Relaxed point defects in NaPr9Si6O24S2 (P3)

Each is one defect in a periodic cell, named by the atoms that it adds and removes. Nearby atoms may have rearranged, and its site needn't be the most stable one. Unless it was free, the lattice is the bulk crystal's, which may come from another functional.

Pr in place of one Na atom (NaO48Pr19S4Si12, charge +1, atomic moments summing to 0.5 μB), loosely relaxed in r2SCAN:
84
Lattice="9.8649 0 0 4.9324 8.5432 0 0 0 13.9208" pbc="T T T"
O 12.475 5.143 0.344
O 8.037 3.67 0.372
O 9.044 8.302 0.376
Pr 6.127 0.722 1.691
O 9.052 1.521 1.702
Pr 2.52 2.894 1.692
Si 8.837 3.122 1.691
O 10.244 3.974 1.686
Pr 6.179 4.916 1.696
Si 12.604 6.085 1.681
O 8.188 6.238 1.681
O 11.17 6.895 1.692
O 13.888 7.064 1.691
Si 8.163 7.883 1.693
O 6.669 8.492 1.704
O 8.027 3.671 3.004
O 12.527 5.108 2.993
O 9.05 8.3 3.005
Pr 9.865 5.695 3.434
S 4.942 2.836 3.462
Pr 4.94 8.541 3.53
O 7.271 0.517 3.8
O 1.76 1.99 3.802
O 5.781 6.021 3.802
O 10.652 4.184 5.138
O 8.165 5.771 5.137
O 10.79 7.123 5.139
Pr 3.677 0.773 5.219
O 9.482 1.758 5.226
Si 10.889 2.571 5.154
Pr 7.361 2.795 5.22
Pr 3.761 4.968 5.22
Si 6.649 6.369 5.156
O 13.472 7.317 5.225
O 6.652 7.994 5.229
Si 12.068 8.135 5.155
O 6.985 0.653 6.372
O 2.024 2.18 6.369
O 5.809 5.697 6.37
Na 0.004 0.008 6.933
Pr 9.861 5.694 6.894
S 4.94 2.835 6.994
O 8.032 3.745 7.335
O 9.101 8.257 7.332
O 12.485 5.069 7.35
Pr 6.181 0.742 8.628
Pr 2.5 2.829 8.631
O 10.231 3.926 8.643
Pr 6.136 4.957 8.631
O 8.146 6.274 8.649
O 11.22 6.898 8.634
O 1.835 0.127 8.67
O 8.861 1.525 8.668
Si 8.788 3.133 8.656
Si 12.624 6.04 8.663
O 4.119 6.899 8.682
Si 8.191 7.92 8.654
O 8.021 3.749 9.97
O 12.442 5.088 9.991
O 9.115 8.274 9.967
Pr 4.938 8.541 10.246
S 4.918 2.873 10.372
Pr 9.858 5.694 10.397
O 7.236 0.54 10.808
O 1.841 2.049 10.833
O 5.772 5.921 10.835
Pr 3.71 0.829 12.114
O 9.462 1.691 12.085
Si 10.855 2.55 12.128
Pr 7.281 2.737 12.115
O 10.614 4.15 12.138
Pr 3.776 4.97 12.108
O 8.152 5.811 12.138
Si 6.646 6.395 12.128
O 10.829 7.121 12.139
O 13.529 7.326 12.087
O 6.612 8.031 12.086
Si 12.095 8.13 12.129
O 7.29 0.507 13.481
O 1.781 2.02 13.46
O 5.781 5.98 13.458
Pr 9.862 5.694 13.848
S 4.918 2.874 13.899
Pr 4.945 8.541 13.879

Si in place of one O atom (Na2O47Pr18S4Si13, charge +2), loosely relaxed in r2SCAN:
84
Lattice="9.8649 0 0 4.9324 8.5432 0 0 0 13.9208" pbc="T T T"
S 4.892 2.765 0.165
O 7.963 3.711 0.427
O 12.321 4.923 0.375
O 9.054 8.206 0.44
Pr 1.644 2.282 0.756
O 1.742 0.054 1.705
Pr 6.077 0.686 1.697
O 9.15 1.569 1.673
Pr 6.059 4.953 1.691
Si 12.568 5.842 1.692
O 4.078 6.673 1.744
Si 8.716 3.129 1.758
O 10.127 3.99 1.763
O 8.083 6.249 1.773
O 11.231 6.79 1.799
Si 8.13 7.889 1.759
O 7.837 3.625 3.031
O 12.506 4.912 3.128
O 9.052 8.293 3.052
Si 2.738 3.159 3.219
Pr 14.692 8.407 3.396
Pr 9.793 5.749 3.494
S 4.878 2.87 3.644
O 7.273 0.558 3.789
O 5.77 6.002 3.9
O 9.745 1.863 4.773
Si 11.075 2.749 5.108
O 6.669 8.113 5.09
O 8.173 5.893 5.203
Si 6.661 6.482 5.19
O 10.724 7.243 5.156
O 13.439 7.356 5.219
Si 12.05 8.184 5.15
Pr 7.515 2.793 5.281
O 10.544 4.284 5.256
Pr 3.812 0.661 5.358
Pr 3.903 5.057 5.45
O 7.003 0.716 6.354
O 1.992 2.117 6.374
O 5.857 5.94 6.497
S 4.986 2.875 7.046
Pr 9.867 5.753 6.972
Na 5.068 8.529 6.984
O 8.012 3.771 7.37
O 12.474 5.073 7.415
O 9.138 8.249 7.41
O 8.752 1.497 8.603
Pr 2.457 2.818 8.59
O 10.206 3.96 8.569
O 1.838 0.082 8.701
Pr 6.28 0.756 8.684
Si 8.794 3.112 8.671
Pr 6.152 5 8.717
O 8.159 6.263 8.694
O 4.139 6.852 8.739
O 11.263 6.912 8.725
Si 8.194 7.905 8.712
Si 12.637 6.013 8.757
O 8.064 3.701 10.027
O 12.459 5.004 10.043
O 9.142 8.247 9.999
O 10.939 2.109 10.31
Pr 9.842 5.692 10.403
Pr 14.758 8.483 10.365
S 4.971 2.783 10.451
O 5.804 6.041 10.827
O 7.314 0.543 10.887
Si 10.78 2.622 11.804
Pr 3.897 0.59 12.142
O 10.359 4.162 12.13
O 8.176 5.936 12.15
O 10.724 7.179 12.148
Pr 7.427 2.717 12.235
Pr 3.793 4.812 12.205
Si 6.639 6.465 12.166
O 13.427 7.182 12.158
O 6.657 8.106 12.188
Si 12.086 8.075 12.179
O 9.644 1.694 12.512
O 2.392 2.468 12.499
O 5.81 5.802 13.403
O 7.058 0.544 13.456
Pr 9.785 5.712 13.892
Na 4.724 8.155 13.882

Si in place of one O atom (Na2O47Pr18S4Si13, charge +4), loosely relaxed in r2SCAN:
84
Lattice="9.8649 0 0 4.9324 8.5432 0 0 0 13.9208" pbc="T T T"
S 5.045 2.84 0.036
O 7.92 3.762 0.266
O 12.614 5.061 0.401
O 9.082 8.305 0.479
Si 9.153 2.815 0.62
O 10.296 3.778 1.256
Pr 2.645 2.87 1.534
Pr 6.142 5.012 1.584
O 11.289 6.916 1.639
Pr 6.162 0.747 1.722
Si 12.676 6.038 1.7
O 8.191 6.238 1.747
O 4.18 6.88 1.739
O 1.822 0.1 1.814
Si 8.18 7.898 1.79
O 8.91 1.737 1.892
O 12.451 5.076 3.015
O 9.131 8.233 3.089
Si 9.262 2.8 3.227
O 10.983 2.404 3.469
S 4.886 2.827 3.506
Pr 9.996 5.827 3.45
Pr 4.958 8.255 3.457
O 7.373 0.432 3.751
O 5.842 5.989 3.761
O 9.274 2.042 4.942
Si 10.817 2.698 5.14
O 8.239 5.745 5.109
Si 6.703 6.292 5.128
O 10.785 4.301 5.249
O 10.798 7.202 5.193
O 6.654 7.921 5.244
Si 12.11 8.186 5.174
Pr 3.793 0.584 5.329
Pr 3.674 4.964 5.275
O 13.492 7.327 5.33
Pr 7.041 2.974 5.491
O 1.944 2.009 6.156
O 6.927 0.752 6.34
O 5.899 5.441 6.265
Pr 9.869 5.731 6.957
Na 5.004 8.449 6.995
S 4.747 2.767 7.121
O 12.423 5.009 7.373
O 9.139 8.161 7.384
O 7.914 3.725 7.464
O 8.825 1.488 8.645
O 10.159 3.937 8.624
O 4.197 6.771 8.643
O 1.873 0.183 8.708
Pr 6.22 0.713 8.682
Pr 2.311 2.743 8.693
Si 8.749 3.095 8.732
Pr 6.087 4.953 8.689
Si 12.658 5.968 8.679
O 8.087 6.259 8.692
O 11.302 6.904 8.689
Si 8.188 7.897 8.703
O 12.473 5.003 9.996
O 9.149 8.233 9.986
O 8.007 3.705 10.064
Pr 4.889 8.451 10.293
S 4.801 2.751 10.449
Pr 9.881 5.736 10.404
O 10.943 2.048 10.757
O 5.806 5.952 10.828
O 7.37 0.65 10.889
Pr 7.171 2.782 12.072
O 8.226 6.087 12.133
Si 6.649 6.485 12.121
O 10.781 7.301 12.141
O 13.491 7.296 12.141
O 6.558 8.119 12.093
Pr 3.755 0.589 12.185
Si 10.896 2.709 12.218
O 10.631 4.311 12.176
Pr 3.773 4.935 12.158
Si 12.146 8.19 12.2
O 9.61 2.065 13.14
O 2.349 2.375 13.082
O 5.839 5.876 13.39
O 7.168 0.673 13.466
Pr 9.874 5.865 13.849
Na 5.017 8.171 13.896

Si in place of one O atom (Na2O47Pr18S4Si13, charge +6), loosely relaxed in r2SCAN:
84
Lattice="9.8649 0 0 4.9324 8.5432 0 0 0 13.9208" pbc="T T T"
O 7.802 3.668 0.412
O 12.602 4.919 0.498
O 9.159 8.381 0.459
Pr 6.29 0.676 1.64
Si 8.724 3.117 1.638
O 10.127 3.972 1.551
Pr 6.114 5.062 1.582
O 8.151 6.289 1.622
O 11.314 6.881 1.642
O 8.855 1.514 1.667
Pr 2.227 2.715 1.652
Si 8.236 7.932 1.743
O 1.882 0.142 1.8
Si 12.664 5.939 1.773
O 4.194 6.749 1.854
O 8.047 3.785 2.976
S 4.731 2.757 3.139
O 12.321 5.058 3.124
O 9.172 8.137 3.079
Pr 14.781 8.53 3.269
Pr 9.876 5.699 3.403
O 1.182 2.013 3.811
O 7.334 0.878 3.982
O 5.894 5.511 3.994
Pr 6.928 3.308 4.835
O 6.608 7.941 5.012
O 13.527 7.353 5.061
Pr 3.693 0.624 5.181
O 10.541 4.202 5.247
Pr 3.667 4.988 5.176
O 8.229 5.805 5.191
Si 6.689 6.334 5.175
Si 12.219 8.298 5.163
Si 10.794 2.608 5.278
O 10.836 7.481 5.288
O 2.107 2.187 6.292
O 7.6 0.741 6.542
O 5.887 5.779 6.477
Si 8.885 1.78 6.69
Pr 9.974 5.867 6.873
Na 5.26 7.898 6.989
S 4.982 2.824 7.144
O 8.215 3.316 7.063
O 12.468 5.143 7.279
O 9.076 8.234 7.334
O 9.287 1.614 8.343
Pr 2.415 2.828 8.63
Si 8.847 3.217 8.632
Si 12.666 6.056 8.629
O 8.183 6.177 8.623
Si 8.159 7.836 8.636
O 10.191 4.084 8.656
Pr 6.027 5.103 8.716
O 4.167 6.892 8.681
O 11.287 6.954 8.662
O 6.723 8.522 8.663
Pr 6.06 0.711 8.796
O 7.793 3.553 9.75
O 12.513 5.017 9.888
O 9.101 8.236 9.936
Pr 9.937 5.793 10.412
Pr 4.989 8.509 10.405
O 7.304 0.598 10.735
O 1.802 1.988 10.736
O 5.716 6.022 10.796
S 4.901 2.848 10.868
O 9.513 1.75 12.067
Si 10.924 2.556 12.091
Pr 7.548 2.879 12.127
O 10.657 4.183 12.097
O 8.144 5.815 12.082
Si 6.589 6.354 12.14
O 10.89 7.159 12.11
Si 12.113 8.261 12.127
Pr 3.586 0.539 12.171
Pr 3.554 5.205 12.157
O 13.523 7.474 12.217
O 6.552 7.977 12.189
S 4.86 2.865 12.985
O 6.988 0.777 13.328
O 5.742 5.72 13.349
O 1.949 2.074 13.355
Na 9.916 0.098 13.836
Pr 9.879 5.748 13.835

Si in place of one O atom (Na2O47Pr18S4Si13, charge -2), loosely relaxed in r2SCAN:
84
Lattice="9.8649 0 0 4.9324 8.5432 0 0 0 13.9208" pbc="T T T"
Na 9.792 0.056 0.026
S 4.988 2.79 0.025
O 12.463 5.204 0.234
O 8.031 3.721 0.385
O 9.145 8.232 0.361
Pr 2.529 2.841 1.545
O 1.857 0.171 1.641
Si 12.755 6.068 1.609
O 8.072 6.289 1.643
Pr 6.3 0.645 1.75
Si 8.804 3.157 1.72
O 10.245 3.97 1.663
Pr 6.063 4.949 1.743
O 13.944 7.145 1.653
Si 8.184 7.934 1.655
O 8.879 1.557 1.789
O 11.275 6.769 1.827
O 3.237 4.907 2.697
O 8.037 3.809 3.015
O 9.14 8.232 2.961
S 5.071 2.693 3.424
Pr 9.73 5.758 3.41
Pr 0.079 0.096 3.479
O 1.591 2.057 3.499
O 7.362 0.408 3.861
O 5.801 6.029 3.852
O 11.178 4.475 4.747
Si 11.227 2.802 4.945
O 7.021 7.95 5.071
Pr 4.042 0.73 5.245
Pr 3.825 4.86 5.186
O 8.131 5.488 5.188
Si 6.741 6.364 5.159
O 10.588 7.179 5.176
Si 11.971 8.092 5.222
Pr 7.31 2.941 5.327
O 13.291 7.191 5.426
O 2.832 2.68 5.705
O 6.588 0.689 6.31
Si 9.787 1.926 6.286
O 5.838 5.919 6.422
Pr 9.96 5.245 6.823
Na 4.966 7.895 7.041
S 5.105 3.091 7.205
O 12.408 4.949 7.436
O 7.906 3.883 7.549
O 3.748 0.429 7.662
Pr 2.387 2.656 8.301
O 8.39 6.336 8.375
O 11.152 6.907 8.536
Pr 6.1 0.801 8.709
Pr 6.189 5.234 8.703
Si 12.517 6 8.703
Si 8.101 7.9 8.734
Si 8.658 3.19 8.823
O 10.164 3.863 8.848
O 4.021 6.831 8.753
O 6.51 8.032 8.867
O 8.467 1.605 9.016
O 7.96 3.96 10.12
O 12.309 5.161 10.085
O 8.99 8.158 10.089
Pr 9.828 5.747 10.387
Pr 14.672 8.532 10.42
S 4.823 2.82 10.452
O 1.621 1.943 10.606
O 7.054 0.543 10.919
O 5.726 5.968 10.924
Si 10.834 2.563 11.983
O 10.495 4.154 12.069
Pr 3.753 4.954 12.111
O 13.44 7.303 12.123
Pr 3.637 0.711 12.171
O 9.447 1.728 12.183
Pr 7.338 2.771 12.179
O 8.139 5.93 12.194
Si 6.591 6.429 12.236
O 10.762 7.101 12.192
O 6.535 8.054 12.237
Si 12.034 8.103 12.212
O 2.06 2.265 13.159
O 7.099 0.569 13.476
O 5.774 5.749 13.46
Pr 9.85 5.678 13.855

Si in place of one O atom (Na2O47Pr18S4Si13, charge -4), loosely relaxed in r2SCAN:
84
Lattice="9.8649 0 0 4.9324 8.5432 0 0 0 13.9208" pbc="T T T"
Na 9.784 0.087 0.014
S 4.971 2.77 0.003
O 12.44 5.226 0.183
O 8.036 3.714 0.312
O 9.127 8.21 0.352
O 1.849 0.147 1.637
Pr 2.535 2.832 1.552
O 10.221 3.932 1.627
Si 12.752 6.073 1.565
O 8.044 6.258 1.621
O 13.886 7.205 1.599
Pr 6.278 0.594 1.748
O 8.836 1.542 1.744
Si 8.771 3.136 1.657
Si 8.17 7.898 1.654
Pr 6.024 4.93 1.761
O 11.259 6.708 1.851
O 3.365 4.901 2.587
O 7.967 3.786 2.926
O 9.124 8.184 2.957
O 1.525 2.066 3.448
S 5.06 2.654 3.376
Pr 9.906 0.114 3.487
Pr 9.694 5.629 3.458
O 7.334 0.399 3.844
O 5.743 6.106 3.835
O 11.391 4.47 4.652
Si 11.28 2.816 4.911
O 6.934 8.038 5.045
Si 6.679 6.448 5.15
O 10.636 7.116 5.121
Pr 4.094 0.649 5.234
Pr 3.868 4.859 5.181
O 8.058 5.621 5.171
Si 11.984 8.057 5.204
Pr 7.374 2.925 5.283
O 13.346 7.216 5.368
O 2.906 2.595 5.606
Si 9.812 1.973 6.244
O 6.599 0.614 6.324
O 5.8 5.999 6.431
Pr 9.949 5.05 6.718
Na 4.932 7.964 7.048
S 5.109 3.087 7.153
O 12.435 5.03 7.423
O 3.787 0.336 7.604
O 7.878 3.824 7.574
Pr 2.303 2.626 8.101
O 8.402 6.286 8.41
O 11.214 7.013 8.621
Pr 6.056 0.829 8.698
Pr 6.184 5.227 8.669
Si 12.529 6.044 8.703
Si 8.126 7.862 8.713
Si 8.644 3.157 8.846
O 4.063 6.837 8.772
O 10.153 3.802 8.88
O 6.538 8.015 8.854
O 8.449 1.571 9.04
O 7.95 3.941 10.137
O 12.305 5.205 10.088
O 8.993 8.169 10.075
Pr 9.856 5.733 10.34
Pr 14.712 8.536 10.396
S 4.82 2.876 10.455
O 1.654 1.903 10.646
O 5.736 5.981 10.911
O 6.966 0.587 10.955
Si 10.828 2.549 11.985
Pr 3.621 0.738 12.133
Pr 7.293 2.758 12.147
O 10.519 4.145 12.058
Pr 3.745 4.966 12.068
O 13.433 7.324 12.069
O 9.428 1.729 12.16
O 8.143 5.933 12.176
Si 6.596 6.42 12.232
O 10.764 7.079 12.188
Si 12.017 8.103 12.204
O 6.535 8.045 12.251
O 2.017 2.232 13.194
O 5.77 5.737 13.449
O 7.105 0.529 13.495
Pr 9.838 5.67 13.854

Si in place of one O atom (Na2O47Pr18S4Si13, charge +3, atomic moments summing to 0.5 μB), loosely relaxed in r2SCAN:
84
Lattice="9.8649 0 0 4.9324 8.5432 0 0 0 13.9208" pbc="T T T"
S 5.1 2.793 0.08
O 8.039 3.861 0.243
O 2.955 5.031 0.45
O 9.117 8.3 0.458
Si 9.263 2.914 0.67
O 10.434 3.869 1.245
Pr 2.679 2.829 1.639
Pr 6.155 5.006 1.608
O 11.321 6.884 1.582
O 1.84 0.114 1.726
Pr 6.2 0.718 1.731
Si 12.742 6.062 1.695
O 8.193 6.256 1.726
O 4.197 6.976 1.777
Si 8.196 7.91 1.765
O 8.888 1.852 1.901
O 12.489 5.104 3.009
O 9.128 8.255 3.077
Si 8.563 2.931 3.239
Pr 10.034 5.744 3.385
S 4.911 2.877 3.505
Pr 5.054 8.385 3.467
O 7.43 0.384 3.711
O 5.866 6.025 3.742
O 1.822 1.977 3.85
O 9.268 2.194 4.645
Si 10.846 2.654 5.075
O 10.879 4.266 5.133
O 8.247 5.628 5.108
Si 6.724 6.235 5.122
O 10.988 7.059 5.123
Si 12.175 8.182 5.15
Pr 3.569 0.754 5.232
Pr 3.617 5.058 5.23
O 6.675 7.848 5.308
O 13.611 7.429 5.37
Pr 6.895 3 5.581
O 5.909 5.348 6.233
O 6.887 0.737 6.303
O 1.482 1.954 6.43
Pr 9.95 5.8 6.876
Na 5.076 8.537 7.022
S 4.52 2.782 7.063
O 12.35 5.069 7.333
O 9.096 8.185 7.295
O 7.531 3.403 7.755
O 10.017 3.967 8.492
Pr 6.176 0.763 8.638
Pr 2.142 2.705 8.648
O 8.085 6.221 8.606
O 4.175 6.747 8.644
Si 8.18 7.868 8.628
O 1.848 0.118 8.726
O 8.906 1.459 8.741
Pr 6.005 4.985 8.704
Si 12.62 5.974 8.668
O 11.289 6.944 8.691
Si 8.693 3.052 8.843
O 9.136 8.22 9.918
O 12.421 4.975 9.956
O 8.173 3.718 10.25
Pr 4.883 8.424 10.314
S 4.861 2.759 10.442
Pr 9.855 5.724 10.373
O 10.931 2.059 10.778
O 5.816 5.994 10.817
O 7.366 0.638 10.883
Pr 7.212 2.737 12.142
O 8.23 6.191 12.109
Si 6.635 6.503 12.132
O 13.451 7.229 12.109
O 10.742 7.332 12.114
O 6.517 8.137 12.145
Pr 3.749 0.557 12.152
Si 10.946 2.74 12.234
O 10.704 4.351 12.179
Pr 3.76 4.872 12.171
Si 12.137 8.166 12.181
O 2.442 2.43 13.04
O 9.701 2.105 13.21
O 5.848 5.823 13.374
O 7.231 0.623 13.47
Pr 9.857 5.892 13.823
Na 4.964 8.206 13.902

Si in place of one O atom (Na2O47Pr18S4Si13, charge +1, atomic moments summing to 0.4 μB), loosely relaxed in r2SCAN:
84
Lattice="9.8649 0 0 4.9324 8.5432 0 0 0 13.9208" pbc="T T T"
S 4.891 2.757 0.169
O 7.963 3.702 0.395
O 12.345 4.947 0.395
O 9.06 8.192 0.428
Pr 1.708 2.317 0.875
Pr 6.076 0.689 1.71
O 9.187 1.575 1.655
Si 8.72 3.126 1.725
O 10.109 4.015 1.745
Pr 6.056 4.957 1.691
Si 12.586 5.88 1.716
O 4.099 6.715 1.712
O 11.231 6.823 1.748
Si 8.143 7.85 1.747
O 6.679 8.524 1.664
O 8.114 6.21 1.766
O 7.811 3.58 2.99
O 9.079 8.245 3.033
O 12.497 5.038 3.169
Si 2.73 3.06 3.357
Pr 4.882 8.415 3.388
Pr 9.865 5.733 3.494
S 4.889 2.886 3.674
O 7.295 0.541 3.777
O 5.776 6.008 3.886
O 9.745 1.817 4.784
Si 11.069 2.734 5.135
O 6.681 8.083 5.102
O 8.183 5.857 5.168
Si 6.679 6.46 5.181
O 10.782 7.213 5.166
Si 12.081 8.195 5.155
Pr 3.791 0.701 5.301
Pr 7.573 2.821 5.267
O 10.383 4.221 5.298
O 13.488 7.398 5.255
Pr 3.89 5.081 5.415
O 6.997 0.744 6.343
O 1.936 2.101 6.435
O 5.882 5.903 6.483
Na 0.166 0.033 6.939
Pr 9.853 5.755 6.963
S 4.963 2.887 7.05
O 7.98 3.77 7.394
O 12.446 5.086 7.395
O 9.112 8.254 7.403
O 8.753 1.507 8.623
Pr 2.445 2.83 8.586
O 10.19 3.968 8.593
O 1.81 0.052 8.705
Pr 6.248 0.77 8.661
Si 8.777 3.122 8.684
Pr 6.139 5.004 8.705
Si 12.63 6.022 8.737
O 8.156 6.258 8.696
O 4.135 6.855 8.718
O 11.257 6.925 8.72
Si 8.178 7.903 8.703
O 8.05 3.706 10.043
O 12.464 5.02 10.031
O 9.122 8.252 9.995
O 11.008 2.092 10.346
Pr 9.841 5.695 10.402
Pr 14.753 8.496 10.36
S 4.946 2.781 10.459
O 5.796 6.038 10.818
O 7.29 0.541 10.873
Si 10.789 2.612 11.837
Pr 3.866 0.584 12.144
O 10.393 4.169 12.116
O 8.18 5.951 12.143
O 10.726 7.176 12.138
Pr 7.408 2.715 12.227
Pr 3.776 4.825 12.228
Si 6.634 6.457 12.157
O 13.426 7.197 12.159
O 6.636 8.097 12.182
Si 12.08 8.083 12.173
O 9.606 1.694 12.469
O 2.381 2.447 12.569
O 7.044 0.554 13.447
O 5.812 5.772 13.385
Pr 9.807 5.707 13.888
Na 14.599 8.209 13.885

Si in place of one O atom (Na2O47Pr18S4Si13, charge -1, atomic moments summing to 0.5 μB), loosely relaxed in r2SCAN:
84
Lattice="9.8649 0 0 4.9324 8.5432 0 0 0 13.9208" pbc="T T T"
Na 9.782 0.046 0.005
S 4.97 2.792 0.038
O 12.455 5.19 0.251
O 8.011 3.719 0.395
O 9.133 8.238 0.368
Pr 2.486 2.828 1.571
Si 12.739 6.056 1.622
O 8.062 6.294 1.642
O 1.844 0.185 1.659
Pr 6.274 0.661 1.726
Si 8.796 3.148 1.719
O 10.231 3.972 1.662
Pr 6.065 4.958 1.721
O 13.957 7.108 1.658
Si 8.169 7.939 1.66
O 8.869 1.547 1.776
O 11.274 6.792 1.828
O 3.172 4.908 2.739
O 8.042 3.789 3.031
O 9.115 8.238 2.976
Pr 0.048 0.049 3.44
Pr 9.719 5.776 3.393
S 5.054 2.711 3.461
O 1.507 2.066 3.555
O 5.815 6.049 3.841
O 7.355 0.468 3.866
O 11.12 4.501 4.795
Si 11.206 2.854 4.974
O 6.934 7.996 5.115
Pr 3.843 4.874 5.194
O 8.156 5.57 5.184
Si 6.736 6.387 5.161
O 10.594 7.204 5.169
Si 11.98 8.107 5.206
Pr 3.996 0.726 5.251
Pr 7.327 2.872 5.257
O 13.307 7.205 5.363
O 2.792 2.681 5.744
O 6.636 0.684 6.324
Si 9.835 1.81 6.34
O 5.838 5.896 6.413
Pr 9.988 5.347 6.84
Na 4.957 7.836 7.046
S 5.153 3.076 7.175
O 8.046 3.813 7.433
O 12.431 4.974 7.417
O 3.759 0.427 7.669
Pr 2.466 2.72 8.403
O 8.4 6.335 8.369
O 11.163 6.901 8.541
Pr 6.111 0.805 8.717
Pr 6.204 5.222 8.689
Si 12.536 5.999 8.705
Si 8.099 7.902 8.74
Si 8.694 3.181 8.802
O 10.194 3.866 8.823
O 4.032 6.832 8.769
O 6.508 8.011 8.861
O 8.491 1.6 8.995
O 7.948 3.966 10.055
O 12.327 5.113 10.055
O 8.985 8.145 10.096
S 4.833 2.809 10.432
Pr 9.838 5.736 10.395
Pr 14.688 8.53 10.422
O 1.644 1.951 10.628
O 7.062 0.553 10.911
O 5.729 5.951 10.909
Si 10.833 2.562 12
O 10.499 4.154 12.069
Pr 3.75 4.958 12.121
O 13.436 7.303 12.117
Pr 3.623 0.718 12.181
O 9.441 1.733 12.172
Pr 7.343 2.78 12.179
O 8.134 5.888 12.181
Si 6.593 6.412 12.223
O 10.757 7.106 12.187
O 6.546 8.037 12.23
Si 12.032 8.107 12.203
O 2.044 2.256 13.188
O 5.769 5.74 13.447
O 7.089 0.578 13.464
Pr 9.848 5.681 13.855

Si in place of one O atom (Na2O47Pr18S4Si13, charge -3, atomic moments summing to 0.5 μB), loosely relaxed in r2SCAN:
84
Lattice="9.8649 0 0 4.9324 8.5432 0 0 0 13.9208" pbc="T T T"
Na 9.774 0.073 0.004
S 4.979 2.774 0.01
O 12.449 5.218 0.194
O 8.031 3.716 0.345
O 9.135 8.222 0.345
Pr 2.529 2.833 1.531
O 1.849 0.149 1.626
O 10.234 3.952 1.636
Si 12.749 6.07 1.574
O 8.063 6.269 1.62
O 13.899 7.187 1.615
Si 8.176 7.913 1.641
Pr 6.293 0.612 1.738
Si 8.789 3.148 1.684
Pr 6.047 4.934 1.74
O 8.855 1.551 1.76
O 11.259 6.731 1.832
O 3.308 4.901 2.624
O 9.129 8.201 2.95
O 8.006 3.801 2.967
S 5.066 2.671 3.391
Pr 9.71 5.701 3.419
Pr 0.057 0.098 3.468
O 1.551 2.054 3.451
O 7.346 0.409 3.847
O 5.772 6.066 3.83
O 11.283 4.466 4.68
Si 11.258 2.799 4.905
Si 6.707 6.405 5.143
O 10.621 7.137 5.133
O 6.967 7.996 5.051
Pr 4.072 0.68 5.234
Pr 3.846 4.857 5.174
O 8.094 5.562 5.163
Si 11.982 8.068 5.203
Pr 7.348 2.915 5.307
O 13.331 7.206 5.376
O 2.873 2.631 5.631
O 6.596 0.638 6.313
Si 9.798 1.965 6.256
O 5.817 5.952 6.415
Pr 9.951 5.1 6.759
Na 4.955 7.93 7.035
S 5.102 3.082 7.159
O 12.423 4.995 7.418
O 3.768 0.368 7.618
O 7.881 3.839 7.568
Pr 2.338 2.633 8.181
O 8.398 6.297 8.387
O 11.182 6.965 8.576
Pr 6.07 0.82 8.701
Pr 6.175 5.22 8.681
Si 12.521 6.025 8.695
Si 8.115 7.869 8.71
Si 8.641 3.169 8.845
O 4.041 6.835 8.755
O 6.524 8.012 8.848
O 10.149 3.826 8.873
O 8.46 1.583 9.028
O 7.943 3.948 10.135
O 12.303 5.191 10.081
O 8.989 8.157 10.07
Pr 9.842 5.738 10.355
Pr 14.695 8.53 10.4
S 4.822 2.846 10.456
O 1.637 1.916 10.614
O 6.999 0.571 10.937
O 5.729 5.973 10.911
Si 10.829 2.552 11.97
Pr 3.626 0.725 12.135
O 10.508 4.146 12.054
Pr 3.747 4.956 12.072
O 13.433 7.311 12.08
O 9.435 1.728 12.161
Pr 7.308 2.761 12.156
O 8.139 5.933 12.179
Si 6.591 6.423 12.228
O 10.76 7.091 12.184
O 6.533 8.048 12.238
Si 12.024 8.101 12.201
O 2.037 2.246 13.165
O 5.77 5.742 13.449
O 7.111 0.541 13.483
Pr 9.844 5.669 13.841

Si in place of one S atom (Na2O48Pr18S3Si13, charge -2), relaxed in r2SCAN:
84
Lattice="9.8649 0 0 4.9324 8.5432 0 0 0 13.9208" pbc="T T T"
Na 0 0.001 0.02
O 7.998 3.711 0.388
O 12.505 5.069 0.383
O 9.083 8.295 0.389
O 10.237 3.942 1.608
O 8.16 6.24 1.61
O 11.196 6.896 1.617
O 1.825 0.086 1.718
Pr 6.186 0.762 1.698
O 8.872 1.53 1.719
Pr 2.505 2.798 1.696
Si 8.805 3.134 1.701
Pr 6.105 4.973 1.695
Si 12.606 6.051 1.7
O 4.095 6.912 1.717
Si 8.179 7.884 1.703
O 8.143 3.792 3.049
O 12.373 5.141 3.044
O 9.079 8.131 3.052
Si 4.93 2.844 3.411
Pr 9.864 5.692 3.407
Pr 4.932 8.541 3.431
O 7.321 0.437 3.795
O 1.64 1.979 3.785
O 5.831 6.126 3.784
Pr 3.69 0.794 5.169
Si 10.823 2.54 5.161
Pr 7.322 2.786 5.169
O 10.563 4.151 5.165
Pr 3.779 4.941 5.168
O 8.183 5.864 5.165
Si 6.656 6.436 5.161
O 10.853 7.062 5.165
O 13.529 7.312 5.244
Si 12.115 8.096 5.163
O 9.44 1.704 5.256
O 6.621 8.052 5.258
O 6.982 0.62 6.373
O 1.994 2.186 6.364
O 5.832 5.714 6.364
Pr 9.862 5.693 6.868
Na 14.791 8.542 6.937
S 4.934 2.838 7.071
O 7.993 3.746 7.359
O 12.492 5.038 7.365
O 9.116 8.283 7.36
Pr 6.193 0.73 8.608
Pr 2.475 2.805 8.608
O 10.214 3.928 8.634
Pr 6.128 4.99 8.608
O 8.159 6.271 8.634
O 11.224 6.877 8.633
O 1.824 0.095 8.68
O 8.87 1.527 8.683
Si 8.77 3.13 8.66
Si 12.634 6.023 8.662
O 4.109 6.909 8.68
Si 8.192 7.92 8.66
O 8.016 3.743 9.987
O 12.479 5.064 9.988
O 9.101 8.266 9.988
S 4.928 2.845 10.422
Pr 9.865 5.694 10.379
Pr 4.933 8.54 10.363
O 1.726 1.999 10.745
O 5.804 6.04 10.745
O 7.26 0.501 10.75
Si 10.853 2.546 12.103
O 10.573 4.153 12.094
O 8.179 5.851 12.093
Si 6.647 6.407 12.103
O 10.84 7.079 12.094
Si 12.09 8.126 12.104
Pr 3.669 0.779 12.186
O 9.456 1.721 12.159
Pr 7.345 2.785 12.183
Pr 3.774 4.97 12.184
O 13.502 7.327 12.155
O 6.626 8.029 12.163
O 6.979 0.652 13.306
O 2.006 2.168 13.302
O 5.81 5.71 13.3
Pr 9.866 5.695 13.848
S 4.931 2.841 13.862
